Relaxed surfaces of BeSi2S (R3m)

Miller indices refer to the conventional cell with roughly a = 3.7 Å, c = 17.9 Å. A slab's termination, or an adsorbate's site, needn't be the most stable one. Unless it was free, the lattice is the bulk crystal's, which may come from another functional.

A (01-12) slab (5 Be, 5 S and 10 Si atoms), relaxed in r2SCAN with the first 4 atoms held:
20
Lattice="3.6898 0 0 0 6.3857 0 0 0 26.5466" pbc="T T F"
Si 1.845 1.151 12.91
Be 0 4.274 12.885
Si 0 0.007 13.635
S 1.845 3.276 13.662
Si 1.845 3.226 6.607
Si 0 2.136 7.495
Be 0 6.315 7.557
S 1.845 5.256 7.835
Si 0 2.191 9.821
Be 1.845 5.268 9.999
Si 1.845 1.058 10.607
S 0 4.284 10.713
Be 1.845 3.221 15.844
Si 0 0.078 15.94
S 0 2.247 16.543
Si 1.845 5.311 16.743
Be 0 2.343 18.704
Si 1.845 5.825 19.088
Si 0 4.539 19.277
S 1.845 1.553 19.517

A (11-20) slab (7 Be, 7 S and 14 Si atoms), relaxed in r2SCAN:
28
Lattice="6.3857 0 0 -2.132 6.0248 0 0 0 24.7894" pbc="T T F"
Si 2.25 0.614 6.46
S 4.275 3.783 7.104
Si 2.349 2.722 7.29
Be -1.81 5.866 7.468
Si 3.223 0.168 8.539
Si 0.965 3.88 8.682
S 5.397 0.826 8.813
Be 5.293 3.04 8.815
Si 2.134 0.803 10.495
Si 2.158 3.105 10.54
Be -0.005 0.055 10.61
S 4.286 3.842 10.613
Si 3.256 0.111 12.395
S 5.394 0.843 12.395
Be 5.274 3.08 12.395
Si 1.004 3.841 12.395
Be -0.005 0.055 14.18
Si 2.158 3.105 14.249
S 4.286 3.842 14.176
Si 2.134 0.803 14.295
S 5.397 0.826 15.977
Be 5.293 3.04 15.974
Si 0.965 3.88 16.107
Si 3.223 0.168 16.251
Be -1.81 5.866 17.321
Si 2.349 2.722 17.499
S 4.275 3.783 17.685
Si 2.25 0.614 18.329

A (01-15) slab (14 Be, 14 S and 28 Si atoms), relaxed in r2SCAN with the first 24 atoms held:
56
Lattice="7.3796 0 0 1.8449 8.0376 0 0 0 29.5694" pbc="T T F"
Be 1.845 3.819 11.647
Be 5.535 3.819 11.647
S 3.69 2.603 11.993
S 7.38 2.603 11.993
Si 3.69 6.835 12.893
Si 7.38 6.835 12.893
Si 1.845 5.503 13.136
Si 5.535 5.503 13.136
Be 3.69 1.702 14.04
Be 7.38 1.702 14.04
S 1.845 0.486 14.386
S 5.535 0.486 14.386
Si 1.845 4.718 15.286
Si 5.535 4.718 15.286
Si 3.69 3.385 15.529
Si 7.38 3.385 15.529
Be 3.69 7.622 16.433
Be 7.38 7.622 16.433
S 1.845 6.406 16.78
S 5.535 6.406 16.78
Si 3.69 2.6 17.679
Si 7.38 2.6 17.679
Si 1.845 1.268 17.923
Si 5.535 1.268 17.923
S 3.687 6.586 7.337
S 7.378 6.556 7.329
Be 1.838 7.585 7.504
Be 5.537 7.583 7.485
Si 5.526 3.286 7.776
Si 3.847 1.697 8.211
Si 7.211 1.704 8.204
Si 1.84 2.7 8.489
Be 3.744 5.856 9.282
Be 7.323 5.85 9.281
S 1.844 4.594 9.642
S 5.531 4.64 9.655
Si 7.389 0.948 10.45
Si 3.683 0.937 10.454
Si 3.684 7.61 10.732
Si 7.387 7.609 10.727
Be 1.84 5.564 18.828
Be 5.545 5.565 18.768
S 3.696 4.38 19.067
S 7.379 4.378 19.061
Si 1.793 0.554 20.138
Si 5.581 0.605 20.159
Si 5.543 7.288 20.317
Si 1.822 7.115 20.56
Be 3.683 3.427 21.021
Be 7.419 3.453 21.022
S 1.844 2.354 21.418
S 5.556 2.418 21.433
Si 3.472 5.361 22.292
Si 7.761 5.402 22.274
Si 5.605 6.162 22.336
Si 1.934 6.916 23.099

A (01-18) slab (7 Be, 7 S and 14 Si atoms), relaxed in r2SCAN with the first 12 atoms held:
28
Lattice="3.6898 0 0 0 10.4331 0 0 0 24.8512" pbc="T T F"
Si 0 6.523 10.548
S 0 1.353 10.614
Be 1.845 2.616 10.555
Si 1.845 7.875 10.616
Be 0 0.006 12.399
Si 1.845 3.913 12.391
Si 0 5.266 12.46
S 1.845 9.176 12.457
Si 0 1.303 14.235
Be 1.845 7.829 14.243
Si 1.845 2.656 14.304
S 0 6.566 14.301
Si 0 1.296 6.586
S 0 6.305 6.958
Be 1.845 7.266 7.349
Si 1.845 2.341 7.397
Si 1.845 9.118 8.642
Si 0 0.086 8.662
Be 0 5.221 8.713
S 1.845 3.961 8.856
S 1.845 4.076 16.046
Be 0 5.317 16.135
Si 0 0.045 16.197
Si 1.845 9.098 16.18
Be 1.845 2.512 17.384
Si 1.845 7.314 17.651
S 0 1.605 17.855
Si 0 6.13 18.264

A (11-26) slab (7 Be, 7 S and 14 Si atoms), relaxed in r2SCAN with the first 12 atoms held:
28
Lattice="6.3909 0 0 2.1303 7.0607 0 0 0 23.5948" pbc="T T F"
Si 6.391 0.007 10.006
S 7.456 3.606 10.048
Si 4.261 0.72 10.443
Be 5.326 4.187 10.404
S 4.261 2.642 11.621
Si 5.326 6.103 11.579
Be 2.13 3.222 11.977
Si 3.195 6.816 12.016
S 1.065 1.678 13.194
Si 2.13 5.139 13.152
Be 5.326 2.258 13.55
Si 6.391 5.852 13.589
Si 6.772 2.776 6.604
S 7.236 4.98 7.085
Si 4.713 2.609 7.636
Be 5.602 5.885 7.851
Si 3.22 0.993 8.359
S 4.168 4.539 8.579
Si 1.006 1.766 8.732
Be 1.985 5.1 8.874
S 4.222 0.784 14.693
Si 5.453 4.144 14.869
Be 1.976 1.336 15.127
Si 3.265 4.918 15.207
Si 1.764 3.394 16.075
Be 7.533 6.746 16.064
S 3.168 6.892 16.238
Si 6.601 4.852 16.796

A (10-14) slab (12 Be, 12 S and 24 Si atoms), relaxed in r2SCAN with the first 20 atoms held:
48
Lattice="7.3751 0 0 0 7.3796 0 0 0 29.4128" pbc="T T F"
Be 0.017 0 12.12
Si 3.766 0 12.077
Be 0.017 3.69 12.12
Si 3.766 3.69 12.077
S 0.077 1.845 13.383
Si 3.698 1.845 13.429
S 0.077 5.535 13.383
Si 3.698 5.535 13.429
Be 1.863 1.845 14.728
Si 5.612 1.845 14.685
Be 1.863 5.535 14.728
Si 5.612 5.535 14.685
S 1.923 0 15.991
Si 5.544 0 16.038
S 1.923 3.69 15.991
Si 5.544 3.69 16.038
Si 0.083 0 17.293
Be 3.709 0 17.336
Si 0.083 3.69 17.293
Be 3.709 3.69 17.336
Si 1.156 0.001 6.753
Be 3.272 0.001 7.6
Si 0.078 1.319 8.238
Si 0.078 6.062 8.239
S 3.894 1.809 8.269
S 3.894 5.572 8.268
Si 2.007 1.857 9.442
Si 2.007 5.523 9.442
Be 5.585 1.741 9.528
Be 5.585 5.64 9.528
Si 1.825 0 10.814
Si 1.846 3.69 10.805
S 5.659 3.69 10.772
S 5.625 0 10.868
S 3.781 5.558 18.402
S 3.703 1.821 18.462
Si 0.061 1.861 18.744
Si 0.066 5.519 18.731
Be 5.333 1.831 19.87
Si 2.114 5.462 19.857
Be 5.336 5.515 19.897
Si 2.055 1.879 20.002
Be 6.793 7.334 20.235
S 5.019 0.002 20.983
S 5.03 3.665 20.965
Si 1.39 7.319 21.143
Si 2.814 3.728 21.301
Si 2.877 5.904 22.243

A (11-23) slab (7 Be, 7 S and 14 Si atoms), relaxed in r2SCAN with the first 10 atoms held:
28
Lattice="6.3857 0 0 1.066 6.3014 0 0 0 25.8224" pbc="T T F"
S 4.342 4.667 11.048
Be 4.274 0.357 11.248
Si 1.073 6.3 11.907
Si 1.151 1.966 12.152
S 3.276 1.606 12.812
Be 4.274 3.598 13.012
Si 6.393 3.24 13.671
Si 1.151 5.207 13.916
S 3.276 4.847 14.576
Be 3.208 0.538 14.776
Si 3.089 4.138 7.115
S 5.277 4.358 7.718
Si 2.139 6.109 8.192
Be 6.27 6.104 8.282
Si 2.302 1.96 8.443
S 4.312 1.401 9.355
Be 5.355 3.387 9.552
Si 1.108 3.052 10.115
Si 2.244 5.077 10.309
Si 5.28 0.111 15.56
Si 6.429 2.148 15.7
S 2.219 1.862 16.186
Be 3.317 3.824 16.511
Si 5.356 3.283 17.391
Be 2.591 0.503 17.696
Si 6.698 5.354 17.674
S 2.509 5.088 17.999
Si 4.661 1.063 18.373

A (0001) slab (12 Be, 12 S and 24 Si atoms), relaxed in r2SCAN with the first 24 atoms held:
48
Lattice="3.6898 0 0 0 12.7818 0 0 0 32.4606" pbc="T T F"
S 0 2.13 12.88
S 1.845 5.326 12.88
S 0 8.521 12.88
S 1.845 11.717 12.88
Be 0 0 13.561
Be 1.845 3.195 13.561
Be 0 6.391 13.561
Be 1.845 9.586 13.561
Si 0 0 15.809
Si 1.845 3.195 15.809
Si 0 6.391 15.809
Si 1.845 9.586 15.809
Si 1.845 1.065 16.645
Si 0 4.261 16.645
Si 1.845 7.456 16.645
Si 0 10.652 16.645
S 1.845 1.065 18.9
S 0 4.261 18.9
S 1.845 7.456 18.9
S 0 10.652 18.9
Be 0 2.13 19.581
Be 1.845 5.326 19.581
Be 0 8.521 19.581
Be 1.845 11.717 19.581
S 1.845 9.755 6.519
S 0 12.702 6.75
Be 0 10.685 7.268
Be 1.845 0.4 7.584
Be 1.845 8.588 8.003
Si 0 4.233 9.572
Si 1.845 1.059 9.736
Si 0 10.631 9.691
Si 1.845 7.429 9.844
Si 1.845 5.211 10.547
Si 0 2.163 10.583
Si 1.845 11.701 10.601
Si 0 8.543 10.66
Si 0 2.106 21.809
Si 1.845 11.758 21.829
Si 1.845 5.145 21.902
Si 0 8.476 21.89
Si 0 6.292 22.398
Si 1.845 9.595 22.446
Si 0 0.003 22.718
Si 1.845 3.055 22.852
S 0 0.009 24.925
Be 1.845 1.116 25.006
S 1.845 3.089 24.968

A (10-17) slab (14 Be, 14 S and 28 Si atoms), relaxed in r2SCAN with the first 24 atoms held:
56
Lattice="7.3796 0 0 -1.8449 9.5829 0 0 0 28.5799" pbc="T T F"
Be 1.845 4.624 11.683
Be 5.535 4.624 11.683
Si 0 8.522 11.941
Si 3.69 8.522 11.941
Si 1.845 1.122 12.629
Si 5.535 1.122 12.629
S 0 5.025 12.882
S 3.69 5.025 12.882
Be 0 7.11 13.69
Be 3.69 7.11 13.69
Si 0 1.426 13.949
Si 3.69 1.426 13.949
Si 0 3.609 14.636
Si 3.69 3.609 14.636
S 1.845 7.511 14.889
S 5.535 7.511 14.889
Be 0 0.013 15.698
Be 3.69 0.013 15.698
Si 1.845 3.912 15.956
Si 5.535 3.912 15.956
Si 1.845 6.095 16.643
Si 5.535 6.095 16.643
S 1.845 0.414 16.897
S 5.535 0.414 16.897
S 0.08 7.537 6.989
Si 3.159 3.367 7.654
Si 0.961 3.851 8.307
Si -0.036 5.929 8.34
Be 0.03 9.103 8.252
Si 3.605 5.258 8.767
S 3.681 0.212 8.971
S 0.087 0.267 8.964
Be 3.652 2.217 9.679
Be 0.15 2.246 9.76
Si 5.559 5.999 9.844
Si 1.777 6.036 9.929
Si 5.523 8.258 10.533
Si 1.837 8.284 10.574
S 5.565 2.601 10.885
S 1.906 2.598 11.007
Be 1.909 2.435 17.608
Be 5.513 2.433 17.654
Si -0.014 6.421 17.973
Si 3.69 6.496 17.997
Si -0.005 8.619 18.743
Si 3.696 8.718 18.77
S 0.072 2.762 18.862
S 3.676 2.775 18.864
Be 3.269 4.761 19.325
Be 0.492 4.753 19.359
Si 1.827 9.068 20.085
Si 0.961 1.177 20.207
Si 5.528 8.711 20.214
Be 2 6.934 20.411
S 1.885 5.008 20.828
Si 3.194 1.697 20.954
